Relaxed crystal structures

CaPtO3 (Cmcm), relaxed in r2SCAN:
{"group": "Cmcm", "cell": {"a": 3.142, "b": 9.892, "c": 7.35}, "sites": [["Ca", "4c", 0, 0.2496, 0.25], ["Pt", "4a", 0, 0, 0], ["O", "4c", 0, 0.9168, 0.25], ["O", "8f", 0.5, 0.128, 0.0473]]}

CaPtO3 (R-3), relaxed in r2SCAN:
{"group": "R-3", "cell": {"a": 5.434, "c": 14.948}, "sites": [["Ca", "6c", 0, 0, 0.3625], ["Pt", "6c", 0, 0, 0.1614], ["O", "18f", 0.3171, 0.0269, 0.2393]]}

CaTiO3 (R-3), relaxed in r2SCAN:
{"group": "R-3", "cell": {"a": 5.285, "c": 15.01}, "sites": [["Ca", "6c", 0, 0, 0.3631], ["Ti", "6c", 0, 0, 0.1496], ["O", "18f", 0.3234, 0.0553, 0.2415]]}

CaTiO3 (Cmcm), relaxed in r2SCAN:
{"group": "Cmcm", "cell": {"a": 2.991, "b": 10.016, "c": 7.313}, "sites": [["Ca", "4c", 0, 0.2596, 0.25], ["Ti", "4a", 0, 0, 0], ["O", "4c", 0, 0.9344, 0.25], ["O", "8f", 0.5, 0.1258, 0.0537]]}

CaPdO3 (Cmcm), relaxed in r2SCAN:
{"group": "Cmcm", "cell": {"a": 3.096, "b": 9.83, "c": 7.367}, "sites": [["Ca", "4c", 0, 0.2516, 0.25], ["Pd", "4a", 0, 0, 0], ["O", "4c", 0, 0.9215, 0.25], ["O", "8f", 0.5, 0.1296, 0.0473]]}

CaSnO3 (Cmcm), relaxed in r2SCAN:
{"group": "Cmcm", "cell": {"a": 3.124, "b": 10.351, "c": 7.534}, "sites": [["Ca", "4c", 0, 0.2571, 0.25], ["Sn", "4a", 0, 0, 0], ["O", "4c", 0, 0.9218, 0.25], ["O", "8f", 0.5, 0.1301, 0.0558]]}

CaVO2 (R-3m), relaxed in r2SCAN:
{"group": "R-3m", "cell": {"a": 3.215, "c": 15.365}, "sites": [["V", "3a", 0, 0, 0], ["Ca", "3b", 0, 0, 0.5], ["O", "6c", 0, 0, 0.2586]]}

CaZrO2 (P63/mmc), relaxed in r2SCAN:
{"group": "P6_3/mmc", "cell": {"a": 3.201, "c": 11.324}, "sites": [["Ca", "2a", 0, 0, 0], ["Zr", "2d", "1/3", "2/3", 0.75], ["O", "4f", "1/3", "2/3", 0.1248]]}

CaNiO3 (Cmcm), relaxed in r2SCAN:
{"group": "Cmcm", "cell": {"a": 2.923, "b": 9.56, "c": 7.118}, "sites": [["Ca", "4c", 0, 0.2518, 0.25], ["Ni", "4a", 0, 0, 0], ["O", "4c", 0, 0.9346, 0.25], ["O", "8f", 0.5, 0.1236, 0.0432]]}

CaPtO3 (P21/m), relaxed in r2SCAN:
{"group": "P2_1/m", "cell": {"a": 8.926, "b": 3.17, "c": 12.521, "beta": 102.84}, "sites": [["Ca", "2e", 0.0088, 0.25, 0.3518], ["Ca", "2e", 0.3337, 0.25, 0.057], ["Ca", "2e", 0.3882, 0.25, 0.338], ["Pt", "2e", 0.0048, 0.25, 0.8937], ["Pt", "2e", 0.358, 0.25, 0.8073], ["Pt", "2e", 0.731, 0.25, 0.4567], ["O", "2e", 0.116, 0.25, 0.1792], ["O", "2e", 0.1252, 0.25, 0.5457], ["O", "2e", 0.1236, 0.25, 0.7778], ["O", "2e", 0.4114, 0.25, 0.5426], ["O", "2e", 0.5864, 0.25, 0.8112], ["O", "2e", 0.6076, 0.25, 0.0852], ["O", "2e", 0.6528, 0.25, 0.2926], ["O", "2e", 0.7879, 0.25, 0.6202], ["O", "2e", 0.8815, 0.25, 0.0156]]}
